Relaxed structures from a DFT study of CoCp(CO)2 adsorbed on Si(100)-(2×1), with one Cl on each dimer atom

They can include metastable forms and reference structures, such as a clean host or a free molecule. Learned potentials proposed many of the starting structures, and made any amorphous part.

A slab (C7Cl8CoH21O2Si56), relaxed in r2SCAN+rVV10 with the first 32 atoms held:
95
Lattice="10.8715 0 0 0 10.8715 0 0 0 32" pbc="T T F"
H 0.805 0.805 5.004
H 6.24 0.804 5
H 1.913 1.913 5.004
H 7.35 1.914 5
H 3.523 3.523 5.004
H 8.958 3.522 5
H 4.63 4.63 5.004
H 10.068 4.632 5
H 0.804 6.24 5
H 6.241 6.241 5.004
H 7.348 7.348 5.004
H 1.914 7.35 5
H 3.522 8.958 5
H 8.959 8.959 5.004
H 4.632 10.068 5
H 10.066 10.066 5.004
Si 0 0 5.927
Si 5.436 0 5.927
Si 2.718 2.718 5.927
Si 8.154 2.718 5.927
Si 0 5.436 5.927
Si 5.436 5.436 5.927
Si 2.718 8.154 5.927
Si 8.154 8.154 5.927
Si 4.077 1.359 7.286
Si 9.513 1.359 7.286
Si 1.359 4.077 7.286
Si 6.795 4.077 7.286
Si 4.077 6.795 7.286
Si 9.513 6.795 7.286
Si 1.359 9.513 7.286
Si 6.795 9.513 7.286
Si 8.132 0.022 8.643
Si 5.458 2.696 8.643
Si 10.85 2.74 8.642
Si 8.175 5.415 8.643
Si 2.697 5.457 8.643
Si 0.022 8.133 8.643
Si 5.414 8.176 8.642
Si 2.74 10.85 8.643
Si 1.359 1.36 9.921
Si 4.078 4.078 9.924
Si 6.793 6.795 9.922
Si 9.512 9.514 9.923
Si 6.795 1.359 10.078
Si 9.512 4.077 10.076
Si 1.36 6.795 10.076
Si 4.078 9.513 10.077
Si -0.001 0.003 11.243
Si 2.718 2.718 11.243
Si 5.438 5.436 11.247
Si 8.151 8.155 11.243
Si 5.436 0 11.475
Si 8.153 2.719 11.476
Si 0 5.436 11.471
Si 2.719 8.154 11.473
Si 9.577 1.294 12.727
Si 4.012 1.426 12.725
Si 1.423 4.011 12.721
Si 6.731 4.143 12.73
Si 4.143 6.73 12.727
Si 9.446 6.86 12.719
Si 6.86 9.447 12.727
Si 1.294 9.58 12.72
Si 2.211 0.507 13.933
Si 0.501 2.218 13.94
Si 4.931 3.224 13.94
Si 3.218 4.932 13.934
Si 7.656 5.939 13.943
Si 5.943 7.647 13.939
Si 10.368 8.656 13.928
Si 8.66 10.366 13.938
Cl 2.709 0.013 15.874
Cl 0.024 2.717 15.876
Cl 5.424 2.731 15.878
Cl 2.698 5.432 15.866
Cl 8.159 5.459 15.88
Cl 0.005 8.136 15.856
Cl 5.452 8.14 15.881
Cl 8.173 10.853 15.879
H 2.751 8.196 17.15
C 2.597 8.117 18.213
H 1.123 9.731 18.642
O 0.895 4.126 18.783
H 3.838 6.354 18.78
C 0.99 5.264 18.922
O 9.151 7.303 18.947
C 10.291 7.171 19.026
C 1.741 8.923 19.003
Co 1.119 6.96 19.14
C 3.167 7.145 19.079
C 2.717 7.396 20.422
C 1.833 8.488 20.374
H 1.292 8.911 21.205
H 2.984 6.823 21.294

A slab (C7Cl8CoH21O2Si56), relaxed in r2SCAN+rVV10 with the first 32 atoms held:
95
Lattice="10.8715 0 0 0 10.8715 0 0 0 32" pbc="T T F"
H 0.805 0.805 5.004
H 6.24 0.804 5
H 1.913 1.913 5.004
H 7.35 1.914 5
H 3.523 3.523 5.004
H 8.958 3.522 5
H 4.63 4.63 5.004
H 10.068 4.632 5
H 0.804 6.24 5
H 6.241 6.241 5.004
H 7.348 7.348 5.004
H 1.914 7.35 5
H 3.522 8.958 5
H 8.959 8.959 5.004
H 4.632 10.068 5
H 10.066 10.066 5.004
Si 0 0 5.927
Si 5.436 0 5.927
Si 2.718 2.718 5.927
Si 8.154 2.718 5.927
Si 0 5.436 5.927
Si 5.436 5.436 5.927
Si 2.718 8.154 5.927
Si 8.154 8.154 5.927
Si 4.077 1.359 7.286
Si 9.513 1.359 7.286
Si 1.359 4.077 7.286
Si 6.795 4.077 7.286
Si 4.077 6.795 7.286
Si 9.513 6.795 7.286
Si 1.359 9.513 7.286
Si 6.795 9.513 7.286
Si 8.132 0.022 8.643
Si 5.458 2.696 8.643
Si 10.85 2.74 8.643
Si 8.176 5.414 8.642
Si 2.697 5.457 8.643
Si 0.022 8.133 8.643
Si 5.414 8.175 8.643
Si 2.74 10.849 8.642
Si 1.359 1.358 9.921
Si 4.078 4.077 9.923
Si 6.795 6.795 9.921
Si 9.513 9.514 9.924
Si 6.795 1.359 10.078
Si 9.512 4.076 10.076
Si 1.359 6.795 10.076
Si 4.077 9.513 10.077
Si 0 0.002 11.246
Si 2.719 2.715 11.242
Si 5.439 5.435 11.244
Si 8.153 8.154 11.244
Si 5.436 0 11.475
Si 8.154 2.718 11.476
Si -0.001 5.436 11.471
Si 2.718 8.155 11.473
Si 9.578 1.295 12.729
Si 4.011 1.425 12.727
Si 1.423 4.009 12.717
Si 6.73 4.142 12.728
Si 4.143 6.729 12.721
Si 9.446 6.859 12.722
Si 6.861 9.447 12.726
Si 1.294 9.579 12.726
Si 2.211 0.507 13.937
Si 0.502 2.22 13.942
Si 4.93 3.224 13.938
Si 3.218 4.932 13.927
Si 7.654 5.938 13.941
Si 5.941 7.646 13.934
Si 10.368 8.655 13.935
Si 8.659 10.367 13.94
Cl 2.705 0.016 15.879
Cl 0.022 2.722 15.878
Cl 5.417 2.738 15.879
Cl 2.692 5.438 15.854
Cl 8.153 5.462 15.879
Cl 5.446 8.14 15.876
Cl 10.869 8.138 15.866
Cl 8.165 10.86 15.877
H 2.731 8.197 17.156
C 2.676 8.017 18.216
H 4.186 6.414 18.547
O 9.46 6.613 18.839
O 1.558 3.75 18.896
H 1.03 9.368 18.879
C 1.514 4.896 18.993
C 10.605 6.613 18.956
C 3.439 7.08 18.953
Co 1.438 6.604 19.141
C 1.777 8.631 19.132
C 3.056 7.161 20.34
C 2.038 8.123 20.451
H 3.463 6.563 21.139
H 1.516 8.406 21.351

A slab (C7Cl8CoH21O2Si56), relaxed in r2SCAN+rVV10 with the first 32 atoms held:
95
Lattice="10.8715 0 0 0 10.8715 0 0 0 32" pbc="T T F"
H 0.805 0.805 5.004
H 6.24 0.804 5
H 1.913 1.913 5.004
H 7.35 1.914 5
H 3.523 3.523 5.004
H 8.958 3.522 5
H 4.63 4.63 5.004
H 10.068 4.632 5
H 0.804 6.24 5
H 6.241 6.241 5.004
H 7.348 7.348 5.004
H 1.914 7.35 5
H 3.522 8.958 5
H 8.959 8.959 5.004
H 4.632 10.068 5
H 10.066 10.066 5.004
Si 0 0 5.927
Si 5.436 0 5.927
Si 2.718 2.718 5.927
Si 8.154 2.718 5.927
Si 0 5.436 5.927
Si 5.436 5.436 5.927
Si 2.718 8.154 5.927
Si 8.154 8.154 5.927
Si 4.077 1.359 7.286
Si 9.513 1.359 7.286
Si 1.359 4.077 7.286
Si 6.795 4.077 7.286
Si 4.077 6.795 7.286
Si 9.513 6.795 7.286
Si 1.359 9.513 7.286
Si 6.795 9.513 7.286
Si 8.132 0.022 8.643
Si 5.458 2.696 8.643
Si 10.85 2.74 8.643
Si 8.177 5.414 8.642
Si 2.697 5.457 8.643
Si 0.021 8.132 8.643
Si 5.415 8.175 8.643
Si 2.74 10.85 8.642
Si 1.359 1.358 9.921
Si 4.078 4.076 9.923
Si 6.797 6.795 9.921
Si 9.512 9.512 9.924
Si 6.795 1.359 10.078
Si 9.512 4.077 10.077
Si 1.359 6.795 10.076
Si 4.078 9.514 10.076
Si 0 0 11.244
Si 2.719 2.715 11.244
Si 5.44 5.435 11.242
Si 8.153 8.154 11.247
Si 5.437 0 11.476
Si 8.154 2.718 11.475
Si 10.87 5.436 11.473
Si 2.718 8.155 11.471
Si 9.578 1.293 12.726
Si 4.012 1.424 12.728
Si 1.425 4.011 12.72
Si 6.73 4.143 12.727
Si 4.146 6.731 12.716
Si 9.447 6.86 12.726
Si 6.859 9.447 12.729
Si 1.295 9.579 12.723
Si 2.216 0.501 13.941
Si 0.508 2.213 13.933
Si 4.929 3.225 13.938
Si 3.222 4.936 13.924
Si 7.647 5.943 13.939
Si 5.934 7.651 13.942
Si 10.37 8.657 13.937
Si 8.659 10.367 13.94
Cl 2.692 0.002 15.879
Cl 0.012 2.709 15.874
Cl 5.414 2.739 15.88
Cl 8.139 5.449 15.88
Cl 2.717 5.464 15.851
Cl 5.432 8.132 15.878
Cl 0.013 8.155 15.869
Cl 8.165 10.861 15.878
H 10.836 5.415 17.176
C 0.175 5.443 18.232
H 1.757 3.898 18.486
O 1.653 9.485 18.816
C 1.117 4.647 18.925
O 4.486 6.487 18.898
C 1.642 8.341 18.942
C 3.341 6.543 18.996
H 9.744 7.099 18.967
Co 1.634 6.638 19.143
C 10.474 6.334 19.183
C 1.082 5.006 20.321
C 0.141 6.037 20.482
H 1.696 4.572 21.094
H 10.764 6.543 21.401

A slab (C7Cl8CoH21O2Si56), relaxed in r2SCAN+rVV10 with the first 32 atoms held:
95
Lattice="10.8715 0 0 0 10.8715 0 0 0 32" pbc="T T F"
H 0.805 0.805 5.004
H 6.24 0.804 5
H 1.913 1.913 5.004
H 7.35 1.914 5
H 3.523 3.523 5.004
H 8.958 3.522 5
H 4.63 4.63 5.004
H 10.068 4.632 5
H 0.804 6.24 5
H 6.241 6.241 5.004
H 7.348 7.348 5.004
H 1.914 7.35 5
H 3.522 8.958 5
H 8.959 8.959 5.004
H 4.632 10.068 5
H 10.066 10.066 5.004
Si 0 0 5.927
Si 5.436 0 5.927
Si 2.718 2.718 5.927
Si 8.154 2.718 5.927
Si 0 5.436 5.927
Si 5.436 5.436 5.927
Si 2.718 8.154 5.927
Si 8.154 8.154 5.927
Si 4.077 1.359 7.286
Si 9.513 1.359 7.286
Si 1.359 4.077 7.286
Si 6.795 4.077 7.286
Si 4.077 6.795 7.286
Si 9.513 6.795 7.286
Si 1.359 9.513 7.286
Si 6.795 9.513 7.286
Si 8.132 0.023 8.643
Si 5.457 2.697 8.643
Si 10.849 2.74 8.642
Si 8.175 5.415 8.642
Si 2.697 5.458 8.643
Si 0.021 8.133 8.643
Si 5.413 8.176 8.642
Si 2.739 10.85 8.643
Si 1.359 1.36 9.921
Si 4.077 4.077 9.923
Si 6.793 6.795 9.92
Si 9.512 9.514 9.923
Si 6.794 1.36 10.078
Si 9.511 4.076 10.076
Si 1.359 6.795 10.076
Si 4.077 9.514 10.076
Si 10.87 0.004 11.244
Si 2.717 2.718 11.244
Si 5.437 5.436 11.246
Si 8.149 8.155 11.241
Si 5.435 0.001 11.475
Si 8.152 2.719 11.475
Si -0.001 5.436 11.47
Si 2.719 8.155 11.472
Si 9.577 1.295 12.728
Si 4.011 1.426 12.726
Si 1.423 4.012 12.722
Si 6.729 4.143 12.728
Si 4.142 6.73 12.725
Si 9.443 6.859 12.716
Si 6.859 9.448 12.726
Si 1.293 9.579 12.721
Si 2.209 0.507 13.934
Si 0.501 2.219 13.941
Si 4.93 3.224 13.94
Si 3.219 4.934 13.935
Si 7.654 5.939 13.941
Si 5.941 7.647 13.937
Si 10.366 8.654 13.924
Si 8.659 10.366 13.937
Cl 2.702 0.013 15.876
Cl 0.025 2.719 15.878
Cl 5.423 2.73 15.877
Cl 2.703 5.439 15.866
Cl 8.155 5.459 15.877
Cl 5.447 8.142 15.878
Cl 10.866 8.125 15.852
Cl 8.174 10.851 15.879
H 2.731 8.191 17.161
C 2.532 8.153 18.219
H 0.903 9.646 18.494
O 1.192 4.061 18.843
H 3.894 6.539 18.936
O 9.139 6.981 18.887
C 1.572 8.916 18.925
C 1.166 5.206 18.959
C 10.285 6.955 18.988
Co 1.122 6.911 19.14
C 3.142 7.28 19.162
C 1.632 8.557 20.319
C 2.607 7.556 20.467
H 1.013 8.969 21.1
H 2.881 7.055 21.381
